Relaxed structures from a DFT study of B on Si's site next to S on O's site in SiO2 (P3221)

They can include metastable forms, forms that only their symmetry keeps from distorting, and reference structures, such as a clean host or a free molecule. Many lattices were held, and may come from another functional. Learned potentials proposed many of the starting structures, and made any amorphous part.

A supercell with the defect (1 B, 47 O, 1 S and 23 Si atoms, charge +2, net moment 1 μB), relaxed in HSE06:
72
Lattice="0 -8.5203 -5.416 0 8.5203 -5.416 9.8384 0 -5.416" pbc="T T T"
O 8.3 0.569 -13.807
O 6.252 -0.995 -13.47
O 9.092 3.047 -13.544
Si 7.278 -0.036 -12.679
Si 9.805 4.216 -12.677
O 8.748 5.267 -12.05
O 6.537 1.192 -11.949
O 8.851 -3.369 -11.742
O 8.104 -0.852 -11.584
O 5.935 3.672 -11.486
O 3.076 -0.54 -11.369
Si 8.639 6.42 -10.913
Si 8.589 -2.13 -10.751
Si 3.697 -1.945 -10.836
Si 6.428 2.294 -10.773
O 2.998 2.872 -10.27
O 7.58 -6.048 -10.176
O 5.154 -1.678 -10.227
S 0.736 1.033 -10.128
O 7.811 2.608 -10.022
O 2.733 -2.513 -9.683
O 5.325 1.829 -9.694
O 7.688 5.958 -9.696
O 7.519 -2.581 -9.629
Si 8.646 -6.595 -9.152
Si 1.266 -2.196 -9.111
Si 3.889 2.16 -9.07
Si 6.097 -2.148 -9.015
Si 6.25 6.244 -9.04
Si 8.835 1.996 -8.925
O 3.257 0.784 -8.52
O 0.724 -3.516 -8.399
O 8.207 0.656 -8.311
O 5.405 -3.366 -8.194
O 5.814 4.932 -8.223
O 1.354 -0.987 -8.043
O 6.215 -0.977 -7.944
O 3.885 3.213 -7.866
O 3.924 -5.473 -7.724
O 9.143 2.982 -7.68
Si 2.437 -0.004 -7.366
Si 7.201 0.046 -7.22
Si 4.837 -4.336 -7.096
Si 0.072 -4.243 -7.139
Si 4.775 4.34 -7.141
O 6.249 1.171 -6.561
O 3.803 5.518 -6.628
O 3.427 -0.932 -6.464
O 1.643 1.05 -6.464
O 0.968 -7.44 -6.269
O 1.318 -4.582 -6.11
O 3.578 -3.627 -6.107
O 8.075 -0.712 -6.092
O 0.808 3.535 -6.083
O 5.56 3.655 -5.904
B 2.561 -4.685 -5.666
Si 3.712 -2.046 -5.367
Si 1.383 2.212 -5.382
Si 6.095 2.234 -5.374
O 0.275 6.735 -4.901
O 5.208 -1.978 -4.845
O 2.767 2.617 -4.661
O 0.137 -1.721 -4.634
O 0.369 1.647 -4.268
O 2.661 -2.155 -4.189
O 5.132 1.651 -4.198
Si 1.193 -2.119 -3.511
Si 3.709 2.005 -3.522
O 0.941 -3.574 -2.895
O 2.95 0.781 -2.793
O 1.153 -1.039 -2.321
Si 2.105 0.048 -1.656

A supercell with the defect (1 B, 47 O, 1 S and 23 Si atoms, charge +2, net moment 1 μB), relaxed in PBEsol:
72
Lattice="0 -8.5203 -5.416 0 8.5203 -5.416 9.8384 0 -5.416" pbc="T T T"
O 8.273 0.517 -13.851
O 9.074 2.989 -13.485
O 6.215 -1.038 -13.426
Si 7.251 -0.035 -12.681
Si 9.782 4.209 -12.668
O 8.708 5.282 -12.075
O 6.489 1.221 -11.994
O 8.815 -3.318 -11.8
O 8.097 -0.783 -11.534
O 5.938 3.713 -11.467
O 3.098 -0.508 -11.361
Si 8.641 6.428 -10.913
Si 8.608 -2.097 -10.755
Si 3.721 -1.926 -10.835
Si 6.423 2.305 -10.782
O 5.208 -1.664 -10.262
O 2.979 2.876 -10.259
O 7.632 -6.025 -10.211
S 0.747 0.968 -10.127
O 7.837 2.604 -10.059
O 5.332 1.827 -9.678
O 7.72 5.949 -9.663
O 7.573 -2.577 -9.593
O 2.779 -2.49 -9.643
Si 8.673 -6.625 -9.164
Si 1.277 -2.211 -9.113
Si 3.877 2.148 -9.061
Si 6.116 -2.162 -9.017
Si 6.25 6.223 -9.043
Si 8.834 1.982 -8.927
O 3.241 0.743 -8.55
O 0.736 -3.567 -8.441
O 5.392 -3.413 -8.254
O 8.195 0.616 -8.346
O 5.778 4.88 -8.274
O 1.3 -1.003 -8.017
O 6.185 -1.014 -7.897
O 3.844 3.17 -7.815
O 3.891 -5.509 -7.681
O 9.092 2.969 -7.657
Si 2.402 -0.001 -7.365
Si 0.046 -4.241 -7.152
Si 7.187 0.044 -7.217
Si 4.824 -4.342 -7.101
Si 4.754 4.33 -7.139
O 6.23 1.196 -6.587
O 3.78 5.529 -6.64
O 1.598 1.089 -6.5
O 3.402 -0.904 -6.436
O 0.975 -7.413 -6.289
O 1.28 -4.57 -6.091
O 3.557 -3.615 -6.12
O 8.078 -0.677 -6.06
O 0.802 3.591 -6.034
O 5.571 3.692 -5.882
B 2.537 -4.68 -5.664
Si 3.719 -2.04 -5.357
Si 1.39 2.237 -5.375
Si 6.121 2.256 -5.374
O 5.246 -1.962 -4.887
O 0.309 6.729 -4.937
O 0.199 -1.709 -4.683
O 2.813 2.629 -4.693
O 0.409 1.647 -4.228
O 5.184 1.657 -4.167
O 2.712 -2.178 -4.127
Si 1.206 -2.138 -3.508
Si 3.727 1.993 -3.526
O 0.918 -3.613 -2.927
O 2.948 0.735 -2.85
O 1.129 -1.067 -2.292
Si 2.106 0.042 -1.668

A supercell with the defect (1 B, 47 O, 1 S and 23 Si atoms, charge +2, net moment 1 μB), relaxed in RPBE:
72
Lattice="0 -8.5203 -5.416 0 8.5203 -5.416 9.8384 0 -5.416" pbc="T T T"
O 8.237 0.506 -13.878
O 6.204 -1.076 -13.378
O 9.037 2.971 -13.446
Si 7.235 -0.03 -12.673
Si 9.763 4.212 -12.666
O 8.681 5.288 -12.079
O 6.441 1.227 -12.013
O 8.811 -3.248 -11.868
O 8.118 -0.712 -11.504
O 5.919 3.723 -11.468
O 3.128 -0.485 -11.359
Si 8.648 6.427 -10.899
Si 8.639 -2.058 -10.772
Si 3.752 -1.913 -10.839
Si 6.402 2.306 -10.787
O 5.25 -1.65 -10.279
O 2.98 2.896 -10.257
O 7.645 -5.994 -10.229
S 0.738 0.995 -10.128
O 7.829 2.602 -10.076
O 5.324 1.816 -9.665
O 7.621 -2.573 -9.598
O 2.82 -2.492 -9.637
O 7.742 5.94 -9.633
Si 8.654 -6.62 -9.159
Si 1.304 -2.246 -9.111
Si 3.863 2.144 -9.051
Si 6.148 -2.177 -9.028
Si 6.258 6.206 -9.029
Si 8.818 1.984 -8.926
O 0.783 -3.633 -8.467
O 3.226 0.732 -8.543
O 8.195 0.598 -8.357
O 5.421 -3.457 -8.302
O 5.78 4.839 -8.294
O 1.306 -1.06 -7.983
O 6.189 -1.049 -7.876
O 3.815 3.162 -7.794
O 3.871 -5.513 -7.703
O 9.039 2.982 -7.645
Si 2.378 -0.004 -7.348
Si 0.033 -4.234 -7.166
Si 7.188 0.032 -7.213
Si 4.815 -4.344 -7.128
Si 4.747 4.325 -7.141
O 3.784 5.545 -6.655
O 6.226 1.199 -6.602
O 1.52 1.093 -6.529
O 3.4 -0.843 -6.374
O 0.97 -7.407 -6.303
O 3.543 -3.587 -6.154
O 1.247 -4.555 -6.063
O 8.084 -0.667 -6.037
O 0.808 3.621 -6.029
O 5.568 3.704 -5.873
B 2.518 -4.664 -5.66
Si 1.377 2.243 -5.386
Si 6.127 2.259 -5.382
Si 3.732 -2.025 -5.342
O 5.269 -1.949 -4.885
O 0.331 6.702 -4.935
O 0.249 -1.687 -4.715
O 2.831 2.601 -4.737
O 5.205 1.636 -4.166
O 0.413 1.668 -4.208
O 2.745 -2.205 -4.091
Si 1.218 -2.148 -3.51
Si 3.733 1.975 -3.547
O 0.886 -3.631 -2.959
O 2.957 0.706 -2.876
O 1.133 -1.087 -2.277
Si 2.118 0.034 -1.672

A supercell with the defect (1 B, 47 O, 1 S and 23 Si atoms, charge +2, net moment 1 μB), relaxed in r2SCAN:
72
Lattice="0 -8.5203 -5.416 0 8.5203 -5.416 9.8384 0 -5.416" pbc="T T T"
O 8.26 0.555 -13.843
O 9.062 3.023 -13.51
O 6.235 -1.032 -13.433
Si 7.262 -0.035 -12.679
Si 9.782 4.218 -12.675
O 8.721 5.284 -12.066
O 6.503 1.199 -11.962
O 8.846 -3.329 -11.784
O 8.119 -0.803 -11.565
O 5.935 3.685 -11.465
O 3.095 -0.517 -11.363
Si 8.636 6.427 -10.909
Si 8.619 -2.102 -10.761
Si 3.712 -1.932 -10.834
Si 6.424 2.292 -10.767
O 3.001 2.87 -10.27
O 7.594 -6.021 -10.203
O 5.19 -1.686 -10.25
S 0.733 1.027 -10.134
O 7.827 2.591 -10.036
O 2.761 -2.49 -9.657
O 5.332 1.827 -9.667
O 7.705 5.95 -9.673
O 7.565 -2.563 -9.616
Si 8.64 -6.596 -9.163
Si 1.27 -2.211 -9.112
Si 3.878 2.143 -9.059
Si 6.121 -2.157 -9.02
Si 6.248 6.229 -9.041
Si 8.84 1.981 -8.919
O 3.245 0.752 -8.53
O 0.74 -3.559 -8.428
O 8.215 0.625 -8.322
O 5.768 4.901 -8.263
O 5.425 -3.395 -8.22
O 1.319 -1.008 -8.022
O 6.205 -0.995 -7.926
O 3.846 3.183 -7.835
O 3.927 -5.49 -7.714
O 9.114 2.973 -7.662
Si 2.406 -0.008 -7.362
Si 7.194 0.045 -7.217
Si 4.842 -4.34 -7.097
Si 0.064 -4.246 -7.148
Si 4.743 4.335 -7.144
O 6.242 1.196 -6.591
O 3.777 5.528 -6.635
O 1.611 1.075 -6.488
O 3.401 -0.917 -6.439
O 0.971 -7.425 -6.285
O 1.302 -4.574 -6.096
O 3.575 -3.622 -6.117
O 8.064 -0.69 -6.062
O 0.795 3.566 -6.06
O 5.549 3.68 -5.898
B 2.554 -4.684 -5.663
Si 3.722 -2.046 -5.363
Si 1.385 2.23 -5.381
Si 6.1 2.252 -5.388
O 5.236 -1.962 -4.873
O 0.291 6.722 -4.919
O 0.192 -1.712 -4.667
O 2.792 2.622 -4.681
O 5.156 1.647 -4.198
O 0.397 1.653 -4.241
O 2.703 -2.182 -4.149
Si 1.212 -2.132 -3.51
Si 3.722 1.998 -3.53
O 0.918 -3.595 -2.918
O 2.949 0.761 -2.822
O 1.157 -1.061 -2.303
Si 2.111 0.046 -1.66
